Relaxed structures: I4/mmm Ca2ZnN2(001) on P2/c ScTaO4(010)

2 cells of Ca2ZnN2(001) on 1 of ScTaO4(010), with [110] along [100]; the film is strained by +1.6% and −4.9% in the plane and +0.8% along its normal. The learned potential PET-MAD placed the film on the substrate, for up to three pairs of terminations. DFT then relaxed up to 6 Å on each side of the interface, with the rest of the substrate held and the rest of the film rigid, and the same atoms of each slab alone.

The interface (16 Ca, 16 N, 32 O, 8 Sc, 8 Ta and 8 Zn atoms), relaxed in r2SCAN+rVV10:
88
Lattice="4.8034 0 0 0.1299 5.1068 0 0 0 60.48" pbc="T T F"
O 3.561 0.28 7.024
O 1.292 2.287 7.023
Sc 4.893 3.837 7.633
Ta 2.425 1.281 8.111
O 3.543 2.829 8.643
O 1.44 4.843 8.648
O 3.469 0.292 9.797
O 1.389 2.269 9.795
Ta 2.499 3.831 10.255
Sc 0.033 1.276 11.014
O 3.742 3.024 11.411
O 1.253 4.637 11.412
O 3.681 0.482 12.689
O 1.187 2.072 12.689
Sc 0.097 3.83 13.044
Ta 2.434 1.277 13.869
O 3.522 2.881 14.277
O 1.476 4.779 14.277
O 3.458 0.328 15.474
O 1.411 2.226 15.474
Ta 2.499 3.83 15.883
Sc 0.032 1.277 16.708
O 3.746 3.035 17.063
O 1.252 4.625 17.063
O 3.681 0.482 18.364
O 1.187 2.072 18.364
Sc 0.097 3.83 18.72
Ta 2.434 1.277 19.544
O 3.522 2.881 19.953
O 1.476 4.779 19.953
O 3.458 0.328 21.15
O 1.411 2.226 21.15
Ta 2.499 3.83 21.558
Sc 0.032 1.277 22.383
O 3.746 3.035 22.739
O 1.252 4.625 22.739
O 3.669 0.478 24.033
O 1.172 2.062 24.063
Sc 0.099 3.833 24.384
Ta 2.441 1.268 25.222
O 3.502 2.885 25.563
O 1.484 4.766 25.611
O 3.496 0.338 26.828
O 1.43 2.197 26.924
Ta 2.518 3.816 27.208
Sc 4.813 1.222 28.099
O 3.798 3.02 28.3
O 1.453 4.758 28.424
N 4.686 1.136 30.271
Ca 4.805 3.675 30.271
Ca 2.289 0.976 30.355
N 2.384 3.639 30.912
Zn 4.684 1.145 32.19
Zn 2.372 3.638 32.677
N 4.698 1.119 34.015
Ca 2.296 1.112 34.511
N 2.363 3.666 34.489
Ca 4.766 3.672 34.508
Ca 4.699 1.117 36.742
Ca 2.362 3.671 36.742
N 2.298 1.116 36.97
N 4.764 3.67 36.97
Zn 2.297 1.116 38.796
Zn 4.764 3.67 38.796
N 2.298 1.117 40.622
N 4.765 3.67 40.622
Ca 4.699 1.117 40.848
Ca 2.363 3.671 40.848
Ca 2.297 1.117 43.056
Ca 4.764 3.671 43.056
N 4.699 1.116 43.283
N 2.362 3.67 43.283
Zn 4.699 1.116 45.109
Zn 2.362 3.67 45.109
N 4.7 1.117 46.936
N 2.363 3.67 46.936
Ca 2.298 1.117 47.161
Ca 4.764 3.671 47.161
Ca 4.7 1.117 49.345
Ca 2.363 3.671 49.345
N 2.298 1.114 49.563
N 4.765 3.667 49.563
Zn 2.298 1.12 51.383
Zn 4.765 3.673 51.383
N 2.298 1.122 53.209
N 4.765 3.676 53.209
Ca 4.702 1.123 53.48
Ca 2.365 3.677 53.48

The strained slab of I4/mmm Ca2ZnN2(001) alone (16 Ca, 16 N and 8 Zn atoms), relaxed in r2SCAN+rVV10:
40
Lattice="4.8034 0 0 0.1299 5.1068 0 0 0 38.4" pbc="T T F"
Ca 2.301 1.128 7.687
Ca 4.768 3.682 7.686
N 4.703 1.132 7.928
N 2.366 3.686 7.928
Zn 4.703 1.127 9.754
Zn 2.366 3.68 9.754
N 4.703 1.122 11.575
N 2.366 3.675 11.575
Ca 2.301 1.124 11.806
Ca 4.767 3.678 11.805
Ca 4.702 1.124 13.99
Ca 2.366 3.677 13.99
N 2.301 1.123 14.218
N 4.767 3.676 14.218
Zn 2.3 1.123 16.044
Zn 4.767 3.676 16.044
N 2.301 1.124 17.87
N 4.768 3.677 17.87
Ca 4.703 1.124 18.095
Ca 2.366 3.677 18.095
Ca 2.301 1.124 20.304
Ca 4.767 3.677 20.304
N 4.702 1.123 20.531
N 2.366 3.676 20.531
Zn 4.702 1.123 22.357
Zn 2.365 3.676 22.357
N 4.703 1.124 24.183
N 2.366 3.677 24.183
Ca 2.301 1.124 24.409
Ca 4.767 3.677 24.409
Ca 4.703 1.124 26.593
Ca 2.366 3.677 26.593
N 2.301 1.121 26.811
N 4.768 3.674 26.811
Zn 2.301 1.126 28.631
Zn 4.768 3.68 28.631
N 2.301 1.129 30.457
N 4.768 3.683 30.457
Ca 4.705 1.13 30.728
Ca 2.368 3.683 30.728
